Relaxed structures: P63/mmc Cr2AlC(0001) on P63/mmc WS2(0001)

9 cells of Cr2AlC(0001) on 7 of WS2(0001), with [2-1-10] along [5-4-10]; the film is strained by −1.1% and −1.1% in the plane and +0.5% along its normal. The learned potential PET-MAD placed the film on the substrate, for up to three pairs of terminations. DFT then relaxed up to 6 Å on each side of the interface, with the rest of the substrate held and the rest of the film rigid, and the same atoms of each slab alone.

The interface (18 Al, 18 C, 36 Cr, 56 S and 28 W atoms), relaxed in r2SCAN+rVV10:
156
Lattice="-1.5837 8.2292 0 -6.3348 -5.4861 0 0 0 48" pbc="T T F"
S -6.334 -1.83 6.699
S -3.166 -1.83 6.699
S -4.75 0.913 6.699
S -1.583 0.913 6.699
S -6.334 3.656 6.699
S -3.166 3.656 6.699
S -1.583 6.4 6.699
W -6.335 -3.659 8.26
W -4.752 -0.916 8.26
W -1.584 -0.916 8.26
W -6.335 1.827 8.26
W -3.168 1.827 8.26
W -4.752 4.57 8.26
W -1.584 4.57 8.26
S -6.335 -1.829 9.823
S -3.167 -1.829 9.823
S -4.751 0.914 9.823
S -1.584 0.914 9.823
S -6.335 3.657 9.823
S -3.167 3.657 9.823
S -1.584 6.4 9.823
S -6.335 -3.657 12.875
S -4.751 -0.914 12.875
S -1.584 -0.914 12.875
S -6.335 1.829 12.875
S -3.167 1.829 12.875
S -4.751 4.572 12.875
S -1.584 4.572 12.875
W -6.335 -1.829 14.437
W -3.167 -1.829 14.437
W -4.751 0.914 14.437
W -1.584 0.914 14.437
W -6.335 3.657 14.437
W -3.167 3.657 14.437
W -1.584 6.401 14.437
S -6.335 -3.657 15.999
S -4.751 -0.914 15.999
S -1.584 -0.914 15.999
S -6.335 1.829 15.999
S -3.167 1.829 15.999
S -4.751 4.572 15.999
S -1.584 4.572 15.999
S -6.335 -1.829 19.085
S -3.167 -1.829 19.085
S -4.751 0.914 19.085
S -1.584 0.914 19.085
S -6.335 3.657 19.085
S -3.167 3.657 19.085
S -1.584 6.401 19.085
W -6.335 -3.657 20.647
W -4.751 -0.914 20.647
W -1.584 -0.914 20.647
W -6.335 1.829 20.647
W -3.167 1.829 20.647
W -4.751 4.572 20.647
W -1.584 4.572 20.647
S -6.335 -1.829 22.209
S -3.167 -1.829 22.209
S -4.751 0.914 22.209
S -1.584 0.914 22.209
S -6.335 3.657 22.209
S -3.167 3.657 22.209
S -1.584 6.401 22.209
S -6.322 -3.669 25.322
S -4.711 -0.965 25.312
S -1.62 -0.923 25.323
S -6.324 1.903 25.313
S -3.177 1.861 25.323
S -1.669 4.557 25.314
S -4.763 4.577 25.436
W -6.38 -1.817 26.822
W -4.752 0.881 26.823
W -1.594 0.918 26.845
W -1.569 6.428 26.823
W -3.146 -1.833 26.974
W -3.206 3.634 26.973
W -6.355 3.692 26.972
S -4.835 -0.925 28.424
S -6.299 1.776 28.422
S -1.573 4.643 28.422
S -6.472 -3.546 28.496
S -1.437 -0.854 28.496
S -3.21 1.668 28.497
S -4.765 4.575 28.695
Cr -4.712 -3.938 30.567
Cr -2.666 -2.184 30.562
Cr -5.25 -1.176 30.631
Cr -0.624 -0.344 30.618
Cr -3.182 0.707 30.621
Cr -5.88 1.548 30.631
Cr -0.99 2.4 30.616
Cr -3.755 3.396 30.566
Cr -1.588 5.125 30.628
C -6.335 -4.291 31.648
C -6.849 -1.544 31.647
C -4.762 0.348 31.649
C -7.442 1.212 31.646
C -2.636 2.168 31.648
C -3.19 4.869 31.649
C -4.225 -2.429 31.65
C -2.161 -0.598 31.65
C -5.302 3.067 31.65
Cr -5.803 -2.749 32.737
Cr -3.71 -0.896 32.735
Cr -6.353 0.005 32.733
Cr -4.239 1.857 32.736
Cr -6.888 2.745 32.734
Cr -2.119 3.657 32.733
Cr -4.765 4.58 32.745
Cr -2.674 6.396 32.734
Cr -1.597 0.926 32.758
Al -4.768 -3.969 34.829
Al -2.664 -2.13 34.831
Al -5.296 -1.221 34.826
Al -0.547 -0.311 34.826
Al -3.19 0.617 34.826
Al -5.823 1.526 34.825
Al -1.067 2.441 34.827
Al -3.709 3.358 34.831
Al -1.604 5.182 34.825
Cr -5.823 -2.736 36.911
Cr -3.711 -0.908 36.911
Cr -6.351 0.007 36.911
Cr -1.599 0.921 36.911
Cr -4.239 1.835 36.911
Cr -6.878 2.75 36.911
Cr -2.127 3.664 36.911
Cr -4.767 4.578 36.911
Cr -2.655 6.407 36.911
C -6.351 -4.26 38.004
C -4.24 -2.431 38.004
C -6.879 -1.517 38.004
C -2.128 -0.603 38.004
C -4.768 0.312 38.004
C -7.407 1.226 38.004
C -2.656 2.141 38.004
C -5.296 3.055 38.004
C -3.184 4.884 38.004
Cr -4.768 -3.956 39.073
Cr -2.656 -2.127 39.073
Cr -5.296 -1.213 39.073
Cr -0.545 -0.299 39.073
Cr -3.184 0.616 39.073
Cr -5.824 1.53 39.073
Cr -1.073 2.444 39.073
Cr -3.712 3.359 39.073
Cr -1.601 5.187 39.073
Al -5.824 -2.733 41.256
Al -3.713 -0.905 41.256
Al -6.352 0.01 41.256
Al -1.601 0.924 41.256
Al -4.241 1.838 41.256
Al -6.88 2.753 41.256
Al -2.129 3.667 41.256
Al -4.769 4.581 41.256
Al -2.657 6.41 41.256

The strained slab of P63/mmc Cr2AlC(0001) alone (18 Al, 18 C and 36 Cr atoms), relaxed in r2SCAN+rVV10:
72
Lattice="-1.5837 8.2292 0 -6.3348 -5.4861 0 0 0 24" pbc="T T F"
Cr -4.774 -3.965 6.712
Cr -2.662 -2.136 6.712
Cr -5.302 -1.222 6.712
Cr -0.551 -0.307 6.712
Cr -3.19 0.607 6.712
Cr -5.83 1.521 6.712
Cr -1.079 2.436 6.712
Cr -3.718 3.35 6.712
Cr -1.607 5.179 6.712
C -6.357 -4.266 7.732
C -4.245 -2.437 7.732
C -6.884 -1.523 7.732
C -2.133 -0.608 7.732
C -4.773 0.306 7.732
C -7.412 1.22 7.732
C -2.661 2.135 7.732
C -5.301 3.049 7.732
C -3.189 4.878 7.732
Cr -5.827 -2.736 8.829
Cr -3.715 -0.907 8.829
Cr -6.354 0.007 8.829
Cr -1.603 0.921 8.829
Cr -4.243 1.836 8.829
Cr -6.882 2.75 8.829
Cr -2.131 3.664 8.829
Cr -4.771 4.579 8.829
Cr -2.659 6.408 8.829
Al -4.775 -3.967 10.92
Al -2.663 -2.139 10.92
Al -5.303 -1.224 10.92
Al -0.552 -0.31 10.92
Al -3.191 0.605 10.92
Al -5.831 1.519 10.92
Al -1.08 2.433 10.92
Al -3.719 3.348 10.92
Al -1.608 5.176 10.92
Cr -5.829 -2.743 13.001
Cr -3.717 -0.915 13.001
Cr -6.357 0 13.001
Cr -1.606 0.914 13.001
Cr -4.245 1.828 13.001
Cr -6.885 2.743 13.001
Cr -2.134 3.657 13.001
Cr -4.773 4.571 13.001
Cr -2.662 6.4 13.001
C -6.358 -4.267 14.093
C -4.246 -2.438 14.093
C -6.886 -1.524 14.093
C -2.135 -0.61 14.093
C -4.774 0.305 14.093
C -7.414 1.219 14.093
C -2.663 2.134 14.093
C -5.302 3.048 14.093
C -3.19 4.877 14.093
Cr -4.774 -3.963 15.163
Cr -2.663 -2.135 15.163
Cr -5.302 -1.22 15.163
Cr -0.551 -0.306 15.163
Cr -3.191 0.609 15.163
Cr -5.83 1.523 15.163
Cr -1.079 2.437 15.163
Cr -3.719 3.352 15.163
Cr -1.607 5.18 15.163
Al -5.831 -2.741 17.346
Al -3.719 -0.912 17.346
Al -6.359 0.002 17.346
Al -1.607 0.917 17.346
Al -4.247 1.831 17.346
Al -6.887 2.746 17.346
Al -2.135 3.66 17.346
Al -4.775 4.574 17.346
Al -2.663 6.403 17.346

The interface (18 Al, 18 C, 36 Cr, 56 S and 28 W atoms), relaxed in r2SCAN+rVV10:
156
Lattice="-1.5837 8.2292 0 -6.3348 -5.4861 0 0 0 48" pbc="T T F"
S -6.334 -1.83 6.564
S -3.166 -1.83 6.564
S -4.75 0.913 6.564
S -1.583 0.913 6.564
S -6.334 3.656 6.564
S -3.166 3.656 6.564
S -1.583 6.4 6.564
W -6.335 -3.659 8.125
W -4.752 -0.916 8.125
W -1.584 -0.916 8.125
W -6.335 1.827 8.125
W -3.168 1.827 8.125
W -4.752 4.57 8.125
W -1.584 4.57 8.125
S -6.335 -1.829 9.688
S -3.167 -1.829 9.688
S -4.751 0.914 9.688
S -1.584 0.914 9.688
S -6.335 3.657 9.688
S -3.167 3.657 9.688
S -1.584 6.4 9.688
S -6.335 -3.657 12.74
S -4.751 -0.914 12.74
S -1.584 -0.914 12.74
S -6.335 1.829 12.74
S -3.167 1.829 12.74
S -4.751 4.572 12.74
S -1.584 4.572 12.74
W -6.335 -1.829 14.302
W -3.167 -1.829 14.302
W -4.751 0.914 14.302
W -1.584 0.914 14.302
W -6.335 3.657 14.302
W -3.167 3.657 14.302
W -1.584 6.401 14.302
S -6.335 -3.657 15.864
S -4.751 -0.914 15.864
S -1.584 -0.914 15.864
S -6.335 1.829 15.864
S -3.167 1.829 15.864
S -4.751 4.572 15.864
S -1.584 4.572 15.864
S -6.335 -1.829 18.95
S -3.167 -1.829 18.95
S -4.751 0.914 18.95
S -1.584 0.914 18.95
S -6.335 3.657 18.95
S -3.167 3.657 18.95
S -1.584 6.401 18.95
W -6.335 -3.657 20.512
W -4.751 -0.914 20.512
W -1.584 -0.914 20.512
W -6.335 1.829 20.512
W -3.167 1.829 20.512
W -4.751 4.572 20.512
W -1.584 4.572 20.512
S -6.335 -1.829 22.073
S -3.167 -1.829 22.073
S -4.751 0.914 22.073
S -1.584 0.914 22.073
S -6.335 3.657 22.073
S -3.167 3.657 22.073
S -1.584 6.401 22.073
S -6.336 -3.65 25.058
S -4.753 -0.905 25.054
S -1.584 -0.904 25.057
S -6.339 1.839 25.057
S -3.169 1.838 25.057
S -4.754 4.581 25.057
S -1.585 4.58 25.057
W -6.336 -1.821 26.618
W -3.169 -1.819 26.617
W -4.755 0.923 26.616
W -1.587 0.923 26.62
W -6.336 3.666 26.62
W -3.17 3.666 26.617
W -1.586 6.407 26.62
S -6.335 -3.647 28.187
S -4.751 -0.904 28.184
S -1.586 -0.905 28.187
S -6.337 1.836 28.187
S -3.176 1.842 28.186
S -4.748 4.585 28.187
S -1.586 4.575 28.186
Al -1.734 4.012 31.444
Al -4.4 4.93 31.436
Al -5.439 -2.374 31.484
Al -3.352 -0.568 31.482
Al -5.96 0.337 31.482
Al -1.231 1.263 31.491
Al -3.875 2.156 31.451
Al -6.492 3.089 31.489
Al -2.281 6.742 31.479
Cr -4.391 -3.625 33.549
Cr -2.281 -1.798 33.547
Cr -0.696 2.771 33.548
Cr -3.34 3.684 33.531
Cr -1.225 5.51 33.548
Cr -4.92 -0.885 33.563
Cr -0.17 0.029 33.55
Cr -2.814 0.944 33.552
Cr -5.454 1.856 33.554
C -5.976 -3.932 34.63
C -3.863 -2.103 34.635
C -6.505 -1.19 34.635
C -1.754 -0.274 34.63
C -4.394 0.641 34.638
C -7.034 1.552 34.632
C -2.282 2.47 34.625
C -4.92 3.383 34.625
C -2.81 5.21 34.623
Cr -5.448 -2.408 35.713
Cr -3.335 -0.577 35.714
Cr -5.979 0.336 35.715
Cr -1.225 1.252 35.709
Cr -3.864 2.168 35.708
Cr -6.504 3.08 35.709
Cr -1.756 3.993 35.706
Cr -4.39 4.906 35.706
Cr -2.282 6.736 35.709
Al -4.394 -3.629 37.79
Al -2.282 -1.801 37.79
Al -4.922 -0.886 37.79
Al -0.171 0.028 37.79
Al -2.81 0.942 37.79
Al -5.45 1.857 37.79
Al -0.699 2.771 37.79
Al -3.338 3.685 37.79
Al -1.226 5.514 37.79
Cr -5.449 -2.407 39.894
Cr -3.338 -0.579 39.894
Cr -5.977 0.336 39.894
Cr -1.226 1.25 39.894
Cr -3.866 2.164 39.894
Cr -6.505 3.079 39.894
Cr -1.754 3.993 39.894
Cr -4.394 4.908 39.894
Cr -2.282 6.736 39.894
C -5.978 -3.933 41.002
C -3.866 -2.104 41.002
C -6.506 -1.19 41.002
C -1.755 -0.275 41.002
C -4.394 0.639 41.002
C -7.034 1.554 41.002
C -2.283 2.468 41.002
C -4.922 3.382 41.002
C -2.81 5.211 41.002
Cr -4.393 -3.627 42.035
Cr -2.281 -1.799 42.035
Cr -4.921 -0.884 42.035
Cr -0.17 0.03 42.035
Cr -2.809 0.945 42.035
Cr -5.449 1.859 42.035
Cr -0.698 2.773 42.035
Cr -3.337 3.688 42.035
Cr -1.226 5.516 42.035

The strained slab of P63/mmc Cr2AlC(0001) alone (18 Al, 18 C and 36 Cr atoms), relaxed in r2SCAN+rVV10:
72
Lattice="-1.5837 8.2292 0 -6.3348 -5.4861 0 0 0 24" pbc="T T F"
Al -5.45 -2.39 6.776
Al -3.338 -0.561 6.776
Al -5.978 0.353 6.776
Al -1.226 1.268 6.776
Al -3.866 2.182 6.776
Al -6.506 3.096 6.776
Al -1.754 4.01 6.776
Al -4.394 4.925 6.776
Al -2.282 6.754 6.776
Cr -4.399 -3.625 8.86
Cr -2.288 -1.796 8.86
Cr -4.927 -0.882 8.86
Cr -0.176 0.033 8.86
Cr -2.816 0.947 8.86
Cr -5.455 1.861 8.86
Cr -0.704 2.776 8.86
Cr -3.344 3.69 8.86
Cr -1.232 5.519 8.86
C -5.982 -3.928 9.942
C -3.871 -2.099 9.942
C -6.51 -1.184 9.942
C -1.759 -0.27 9.942
C -4.399 0.644 9.942
C -7.038 1.559 9.942
C -2.287 2.473 9.942
C -4.926 3.387 9.942
C -2.815 5.216 9.942
Cr -5.453 -2.401 11.021
Cr -3.342 -0.572 11.021
Cr -5.981 0.342 11.021
Cr -1.23 1.256 11.021
Cr -3.87 2.171 11.021
Cr -6.509 3.085 11.021
Cr -1.758 3.999 11.021
Cr -4.398 4.914 11.021
Cr -2.286 6.742 11.021
Al -4.398 -3.624 13.105
Al -2.287 -1.795 13.105
Al -4.926 -0.88 13.105
Al -0.175 0.034 13.105
Al -2.815 0.948 13.105
Al -5.454 1.863 13.105
Al -0.703 2.777 13.105
Al -3.342 3.691 13.105
Al -1.231 5.52 13.105
Cr -5.454 -2.401 15.209
Cr -3.342 -0.573 15.209
Cr -5.982 0.342 15.209
Cr -1.231 1.256 15.209
Cr -3.87 2.17 15.209
Cr -6.51 3.085 15.209
Cr -1.758 3.999 15.209
Cr -4.398 4.913 15.209
Cr -2.286 6.742 15.209
C -5.982 -3.927 16.317
C -3.871 -2.098 16.317
C -6.51 -1.184 16.317
C -1.759 -0.269 16.317
C -4.398 0.645 16.317
C -7.038 1.559 16.317
C -2.287 2.474 16.317
C -4.926 3.388 16.317
C -2.815 5.217 16.317
Cr -4.397 -3.621 17.349
Cr -2.286 -1.793 17.349
Cr -4.925 -0.878 17.349
Cr -0.174 0.036 17.349
Cr -2.813 0.95 17.349
Cr -5.453 1.865 17.349
Cr -0.702 2.779 17.349
Cr -3.341 3.693 17.349
Cr -1.23 5.522 17.349
